Relaxed surfaces of HfTa3Ni2 (Fmm2)

Miller indices refer to the conventional cell with roughly a = 5.0 Å, b = 8.8 Å, c = 8.8 Å. A slab's termination, or an adsorbate's site, needn't be the most stable one. Unless it was free, the lattice is the bulk crystal's, which may come from another functional.

A (001) slab (4 Hf, 8 Ni and 12 Ta atoms), relaxed in r2SCAN with the first 12 atoms held:
24
Lattice="4.9044 0 0 2.4522 4.4052 0 0 0 31.2595" pbc="T T F"
Ta 4.904 1.407 11.917
Ta 2.452 2.999 11.917
Ta 2.452 0 13.321
Ni 1.226 2.203 14.112
Ni 3.678 2.203 14.112
Hf 0 0 14.925
Ta 2.452 1.407 16.334
Ta 4.904 2.999 16.334
Ta 0 0 17.738
Ni 1.226 2.203 18.529
Ni 3.678 2.203 18.529
Hf 2.452 0 19.342
Ta 2.452 1.39 7.633
Ta 4.904 3.016 7.633
Ta 0 0 8.583
Ni 1.226 2.203 9.703
Ni 3.678 2.203 9.703
Hf 2.452 0 10.463
Ta 4.904 1.406 20.779
Ta 2.452 2.999 20.779
Ta 2.452 0 22.088
Ni 1.226 2.203 22.974
Ni 3.678 2.203 22.974
Hf 0 0 23.608

A (010) slab (4 Hf, 8 Ni and 12 Ta atoms), relaxed in r2SCAN with the first 12 atoms held:
24
Lattice="4.9044 0 0 2.4522 4.417 0 0 0 31.2141" pbc="T T F"
Hf 2.452 1.411 11.905
Ta 4.904 3.015 11.905
Ta 4.904 0.002 13.312
Ni 3.678 2.224 14.108
Ni 6.131 2.224 14.108
Ta 2.452 0.002 14.904
Hf 4.904 1.411 16.31
Ta 2.452 3.015 16.31
Ta 2.452 0.002 17.717
Ni 3.678 2.224 18.513
Ni 6.131 2.224 18.513
Ta 4.904 0.002 19.309
Hf 4.904 1.395 7.481
Ta 2.452 3.053 7.801
Ta 4.904 4.409 8.729
Ni 3.701 2.19 9.724
Ni 6.108 2.19 9.724
Ta 2.452 4.407 10.478
Hf 2.452 1.418 20.725
Ta 4.904 3.023 20.732
Ta 2.452 4.388 22.075
Ni 1.227 2.184 22.974
Ni 3.678 2.184 22.974
Ta 4.904 4.371 23.404

A (113) slab (5 Hf, 10 Ni and 15 Ta atoms), relaxed in r2SCAN with the first 10 atoms held:
30
Lattice="5.0417 0 0 -1.4636 7.7992 0 0 0 25.9211" pbc="T T F"
Ta 3.614 5.468 10.933
Ni 2.521 1.242 11.14
Ni -0.135 7.275 12.354
Ta 3.813 3.064 12.585
Ta 1.193 5.061 12.915
Hf 2.385 7.736 13.025
Ta 1.229 1.937 13.359
Ni 3.714 5.509 13.567
Ni 2.521 3.743 14.781
Ta -0.036 7.332 15.011
Ni 1.14 6.513 7.57
Ta 0.034 2.279 7.983
Hf 3.616 7.054 8.03
Ta 2.379 4.319 8.215
Ta 2.466 1.182 8.56
Ni -0.18 4.751 8.587
Ni 3.691 3.016 9.935
Ta 1.143 6.577 10.113
Ta 0.022 0.738 10.454
Hf 1.156 3.46 10.628
Ta 3.856 1.501 15.384
Hf -0.006 4.218 15.402
Ta 2.441 6.244 15.844
Ni 1.338 1.949 16.003
Ta 2.608 3.787 17.333
Ni 0.167 0.222 17.38
Ta -0.042 5.731 17.707
Hf 2.658 0.666 17.921
Ta 0.003 2.759 17.982
Ni 2.453 6.164 18.364

A (111) slab (4 Hf, 8 Ni and 12 Ta atoms), relaxed in r2SCAN with the first 10 atoms held:
24
Lattice="5.0417 0 0 1.1927 4.9093 0 0 0 29.1948" pbc="T T F"
Ni 2.521 1.973 11.701
Ta 3.813 4.271 12.055
Ta 1.229 3.674 13.286
Ni 1.328 1.038 13.628
Hf 3.849 1.77 13.984
Ta 3.849 4.3 15.211
Ni 0.135 0.103 15.556
Ta 1.427 2.401 15.911
Ta 3.885 1.804 17.142
Ni 5.177 4.077 17.484
Ta 2.57 3.073 7.697
Ni 4.985 3.815 7.819
Ta 5.037 1.22 8.324
Ta 2.408 0.6 9.417
Ni 3.708 2.889 9.792
Hf 1.171 3.618 10.107
Ta 5.049 1.247 11.348
Hf 2.653 4.813 17.825
Ta 1.45 2.43 19.11
Ni 3.992 3.164 19.449
Ta 4.099 0.552 19.718
Ta 2.669 4.817 20.855
Ni 2.679 2.194 21.335
Hf 5.181 2.858 21.661

A (131) slab (5 Hf, 10 Ni and 15 Ta atoms), relaxed in r2SCAN with the first 10 atoms held:
30
Lattice="5.0521 0 0 1.4813 7.7958 0 0 0 25.9034" pbc="T T F"
Ta 3.897 4.099 10.918
Ni 1.322 0.518 11.134
Ni 5.184 2.287 12.346
Hf 4.11 6.511 12.569
Ta 1.48 4.511 12.905
Ta 2.67 1.843 13.006
Ta 1.517 7.637 13.341
Ni 3.993 4.056 13.557
Ni 2.803 5.825 14.769
Hf 5.3 2.253 14.992
Ni 1.406 2.941 7.555
Hf 5.309 7.279 7.769
Ta 3.893 2.537 8.236
Ta 2.646 5.213 8.207
Ni 5.153 4.782 8.546
Ta 1.247 0.53 8.584
Ni 4.012 6.533 9.907
Hf 1.422 2.989 10.106
Ta 3.866 0.993 10.48
Ta 1.468 6.088 10.573
Ta 2.685 0.271 15.323
Ta 5.317 5.364 15.427
Ta 2.724 3.375 15.814
Ni 1.631 7.61 15.969
Ni 4.071 1.575 17.336
Hf 2.85 5.807 17.434
Ta 1.535 1.161 17.705
Ta 5.343 3.856 17.708
Ta 5.325 6.897 17.929
Ni 2.763 3.312 18.337

A (100) slab (5 Hf, 10 Ni and 15 Ta atoms), relaxed in r2SCAN with the first 12 atoms held:
30
Lattice="6.2382 0 0 0.0168 6.2382 0 0 0 26.0349" pbc="T T F"
Ni 6.235 3.108 11.178
Ni 3.125 6.227 11.178
Ta 0.993 0.99 12.404
Ta 4.119 2.122 12.404
Ta 2.133 4.114 12.404
Hf 5.256 5.242 12.404
Ni 6.235 3.108 13.631
Ni 3.125 6.227 13.631
Ta 5.244 0.995 14.857
Hf 2.129 2.123 14.857
Ta 4.12 4.109 14.857
Ta 1.009 5.241 14.857
Hf 5.264 5.25 7.546
Ta 0.989 0.986 7.729
Ta 4.14 2.168 7.733
Ta 2.179 4.134 7.733
Ni 3.127 0.011 8.67
Ni 0.019 3.127 8.67
Ta 5.243 0.998 9.934
Ta 4.127 4.116 9.921
Ta 1.012 5.24 9.934
Hf 2.121 2.116 9.986
Ni 6.225 3.13 16.09
Ni 3.146 6.217 16.09
Ta 1.016 1.013 17.186
Ta 4.138 2.096 17.205
Ta 2.107 4.133 17.205
Hf 5.204 5.19 17.39
Ni 2.939 0.048 18.466
Ni 0.056 2.939 18.466

A (021) slab (6 Hf, 12 Ni and 18 Ta atoms), relaxed in r2SCAN with the first 12 atoms held:
36
Lattice="4.9044 0 0 2.4522 9.8715 0 0 0 25.5716" pbc="T T F"
Ta 2.452 8.617 11.442
Ta 2.452 5.293 11.528
Ni 1.226 2.973 11.795
Ni 3.678 2.973 11.795
Ta 2.452 0.629 12.075
Hf 4.904 7.181 12.158
Ta 4.904 4.664 13.413
Ta 4.904 1.34 13.499
Ni 3.678 8.892 13.766
Ni 6.131 8.892 13.766
Ta 2.452 6.548 14.046
Hf 2.452 3.228 14.129
Ta 4.904 7.194 7.729
Ni 1.264 0.913 7.81
Ni 3.641 0.913 7.81
Ta 4.904 3.122 7.836
Hf 2.452 5.293 8.168
Ta 2.452 8.598 8.278
Ta 2.452 2.769 9.456
Ta 4.904 9.322 9.586
Ni 3.667 6.922 9.851
Ni 6.142 6.922 9.851
Ta 4.904 4.589 10.042
Hf 4.904 1.289 10.158
Ta 2.452 0.705 15.439
Ta 4.904 7.287 15.474
Ni 3.689 4.945 15.766
Ni 6.12 4.945 15.766
Ta 4.904 2.587 15.992
Hf 2.452 9.186 16.094
Ta 2.452 3.274 17.239
Ta 2.452 6.706 17.281
Ni 1.212 1.05 17.727
Ni 3.692 1.05 17.727
Ta 4.904 8.482 17.839
Hf 4.904 5.346 18.04

A (011) slab (5 Hf, 10 Ni and 15 Ta atoms), relaxed in r2SCAN with the first 12 atoms held:
30
Lattice="4.9044 0 0 0 6.2382 0 0 0 29.6107" pbc="T T F"
Ta 0 2.119 12.752
Hf 2.452 4.109 12.753
Ni 1.226 0.003 13.738
Ni 3.678 0.003 13.738
Ta 2.452 2.118 14.739
Ta 0 4.105 14.744
Hf 0 0.982 15.872
Ta 2.452 5.23 15.871
Ni 1.226 3.114 16.857
Ni 3.678 3.114 16.857
Ta 2.452 0.978 17.863
Ta 0 5.229 17.858
Ni 1.251 6.22 7.592
Ni 3.653 6.22 7.592
Ta 2.452 2.228 8.632
Ta 0 4.122 8.65
Hf 0 1.004 9.562
Ta 2.452 5.288 9.591
Ni 1.223 3.138 10.648
Ni 3.682 3.138 10.648
Ta 2.452 0.967 11.605
Ta 0 5.296 11.607
Ta 0 2.13 19.02
Hf 2.452 4.073 18.975
Ni 1.221 0.003 19.979
Ni 3.683 0.003 19.979
Ta 2.452 2.175 20.975
Ta 0 4.049 20.97
Ta 2.452 5.183 21.861
Hf 0 1.029 22.068

A (012) slab (6 Hf, 12 Ni and 18 Ta atoms), relaxed in r2SCAN with the first 12 atoms held:
36
Lattice="4.9044 0 0 2.4522 9.8556 0 0 0 25.5849" pbc="T T F"
Ta 4.904 5.196 11.449
Hf 4.904 8.508 11.533
Ni 1.226 0.986 11.793
Ni 3.678 0.986 11.793
Ta 2.452 3.31 12.073
Ta 2.452 6.619 12.162
Ta 2.452 9.134 13.423
Hf 4.904 2.591 13.508
Ni 1.226 4.924 13.767
Ni 3.678 4.924 13.767
Ta 4.904 7.248 14.047
Ta 2.452 0.702 14.136
Hf 4.904 0.657 7.557
Ta 2.452 7.305 7.683
Ni 1.252 3.017 7.844
Ni 3.652 3.017 7.844
Ta 4.904 5.345 8.264
Ta 4.904 8.639 8.312
Ta 2.452 1.258 9.491
Hf 2.452 4.557 9.551
Ni 3.668 6.918 9.843
Ni 6.14 6.918 9.843
Ta 2.452 9.297 10.047
Ta 4.904 2.685 10.128
Hf 2.452 6.503 15.423
Ta 2.452 3.212 15.466
Ni 3.68 8.865 15.762
Ni 6.129 8.865 15.762
Ta 4.904 1.348 16.027
Ta 4.904 4.622 16.079
Ta 4.904 7.057 17.305
Hf 2.452 0.631 17.454
Ni 1.189 2.968 17.732
Ni 3.716 2.968 17.732
Ta 2.452 5.282 17.853
Ta 2.452 8.301 17.878

A (110) slab (5 Hf, 10 Ni and 15 Ta atoms), relaxed in r2SCAN:
30
Lattice="5.0417 0 0 0 8.834 0 0 0 24.9387" pbc="T T F"
Ta 5.018 8.827 7.792
Ni 3.778 2.112 8.172
Hf 1.287 2.98 8.155
Ni 3.746 6.684 8.162
Ta 1.289 5.886 8.341
Ta 2.423 8.829 9.003
Ta 3.828 4.417 9.496
Ta 0.024 1.422 10.307
Ni 2.532 2.218 10.313
Ni 2.533 6.594 10.358
Hf 5.03 7.392 10.362
Ta 1.212 4.398 10.959
Ta 2.61 0.007 11.841
Ni 1.328 2.216 12.469
Hf 3.849 3.009 12.469
Ta 3.849 5.791 12.469
Ni 1.328 6.578 12.469
Ta 0.047 0.007 13.098
Ta 1.444 4.398 13.98
Ta 2.632 1.422 14.632
Ni 0.124 2.218 14.626
Ni 0.124 6.594 14.581
Hf 2.668 7.392 14.577
Ta 3.87 4.417 15.443
Ta 0.234 8.829 15.935
Ta 1.367 5.886 16.598
Ni 3.92 2.112 16.767
Hf 1.369 2.98 16.784
Ni 3.952 6.684 16.776
Ta 2.68 8.827 17.147

A (101) slab (5 Hf, 10 Ni and 15 Ta atoms), relaxed in r2SCAN with the first 8 atoms held:
30
Lattice="5.0521 0 0 0 8.8103 0 0 0 24.9409" pbc="T T F"
Ta 0.035 4.405 11.009
Hf 1.438 0 11.788
Ni 0.132 2.203 12.465
Ta 2.67 2.999 12.472
Ta 2.67 5.812 12.472
Ni 0.132 6.608 12.465
Ta 3.897 0 13.153
Hf 0.248 4.405 13.932
Hf 3.846 0 7.6
Ni 2.533 2.116 8.139
Ni 2.533 6.694 8.139
Ta 0.042 2.974 8.353
Ta 0.042 5.837 8.353
Ta 1.23 0 8.973
Hf 2.634 4.405 9.487
Ta 3.871 1.415 10.312
Ni 1.349 2.221 10.341
Ni 1.349 6.59 10.341
Ta 3.871 7.396 10.312
Ta 1.473 1.425 14.641
Ni 3.965 2.226 14.611
Ni 3.965 6.584 14.611
Ta 1.473 7.386 14.641
Ta 2.688 4.405 15.486
Hf 4.121 0 16.015
Ta 0.226 2.999 16.616
Ta 0.226 5.811 16.616
Ni 2.765 2.167 16.807
Ni 2.765 6.643 16.807
Ta 1.543 0 17.172

A (133) slab (6 Hf, 12 Ni and 18 Ta atoms), relaxed in r2SCAN with the first 14 atoms held:
36
Lattice="6.2382 0 0 3.1107 7.9905 0 0 0 26.0392" pbc="T T F"
Ni 3.108 3.391 10.881
Ta 5.244 1.869 11.329
Ta 7.23 7.162 11.409
Ni 3.108 5.649 11.839
Ta 7.231 4.129 12.282
Hf 2.129 1.429 12.368
Ni 3.108 7.906 12.796
Ta 5.244 6.385 13.243
Ta 4.119 3.687 13.324
Ni 6.235 2.173 13.753
Ta 4.12 0.654 14.196
Hf 8.367 5.944 14.282
Ni 6.235 4.431 14.71
Ta 2.133 2.91 15.158
Ta 1.952 0.852 7.796
Ta 4.14 6.243 7.875
Ni 6.142 4.519 8.063
Hf 5.221 0.45 8.437
Ta 3.888 3.135 8.556
Ni 6.289 6.881 8.908
Ta 2.116 5.384 9.429
Ta 7.149 2.633 9.491
Ni 3.115 1.12 9.948
Hf 5.239 4.919 10.418
Ta 4.042 7.612 10.367
Ta 1.009 0.211 15.23
Ni 6.242 6.674 15.701
Ta 4.063 5.144 16.119
Hf 5.243 2.477 16.176
Ni 3.226 0.898 16.687
Ta 7.249 4.72 17.024
Ta 8.455 7.431 17.067
Ni 3.117 3.247 17.628
Ta 1.154 1.677 17.671
Hf 5.222 6.98 18.014
Ni 3.06 5.491 18.388
